Relaxed structures from a DFT study of the aqueous cleavage of the Si-O bond of Si(NH2)(OH)2-OSiH3 (a cluster model of silicon oxynitride) by water; 3 further explicit waters

They can include metastable forms and fragments. Learned potentials proposed many of the starting structures.

The reactants' complex (15 H, 1 N, 7 O and 2 Si atoms, singlet), relaxed in B3LYP-D4 in a continuum of water:
25
pbc="F F F"
N -1.446 0.787 0.934
Si -0.334 -0.528 1.07
O -0.618 -1.57 -0.155
O 1.178 0.086 1.117
O -0.508 -1.417 2.427
Si -0.033 -1.635 3.987
O 2.109 -0.439 -2.911
O 1.874 1.582 -1.004
O -0.641 -0.455 -2.647
O -0.854 2.008 -1.521
H -2.435 0.538 0.878
H -1.342 1.531 1.627
H -1.31 -0.714 -3.299
H 1.475 0.66 0.356
H 1.404 -1.999 4.038
H -0.25 -0.392 4.767
H -0.846 -2.732 4.561
H 1.131 -0.558 -2.912
H 2.066 0.893 -1.682
H 0.985 1.916 -1.254
H 2.46 -1.257 -2.526
H -0.828 0.488 -2.411
H -0.661 -1.214 -1.077
H -1.149 1.663 -0.631
H -1.427 2.76 -1.732

The products' complex (15 H, 1 N, 7 O and 2 Si atoms, singlet), relaxed in B3LYP-D4 in a continuum of water:
25
pbc="F F F"
N 0.509 -1.109 -0.686
Si 0.792 -1.289 1.303
O 1.117 -1.57 2.977
O 0.724 -2.932 0.965
O -1.944 0.967 -0.375
Si -3.276 0.379 -1.159
O -0.067 2.321 -1.645
O -0.576 -0.388 1.585
O 2.229 -0.447 0.985
O 2.29 1.937 -0.358
H 1.272 -1.564 -1.195
H 0.472 -0.14 -1.013
H 0.954 -0.807 3.548
H 0.818 -3.48 1.758
H -2.888 -0.521 -2.276
H -4.052 -0.382 -0.153
H -4.108 1.481 -1.706
H 2.281 1.089 0.151
H -1.253 1.485 -0.886
H -0.356 -1.561 -0.994
H -1.047 0.06 0.847
H 2.796 -0.371 1.767
H 0.075 2.029 -2.558
H 0.804 2.186 -1.187
H 2.437 2.628 0.305

An intermediate (15 H, 1 N, 7 O and 2 Si atoms, singlet), relaxed in B3LYP-D4 in a continuum of water:
25
pbc="F F F"
N 0.797 1.477 0.572
Si -0.409 0.016 1.244
O -0.027 0.644 2.752
O 0.56 -1.126 0.531
O -1.522 -1.147 1.872
Si -1.699 -2.762 1.73
O 1.491 1.106 -2.922
O -1.58 0.796 0.303
O 2.69 -0.488 -1.059
O -1.184 1.215 -2.382
H 1.75 1.389 0.935
H 0.87 1.51 -0.449
H -0.467 0.165 3.469
H 1.339 -0.87 -0.018
H -2.923 -3.157 2.475
H -1.866 -3.19 0.315
H -0.55 -3.511 2.307
H 3.017 -1.281 -1.51
H 0.52 1.181 -2.736
H 0.453 2.393 0.873
H -2.45 0.378 0.388
H 2.295 0.075 -1.773
H 1.824 2.015 -2.9
H -1.576 2.073 -2.606
H -1.353 1.099 -1.415
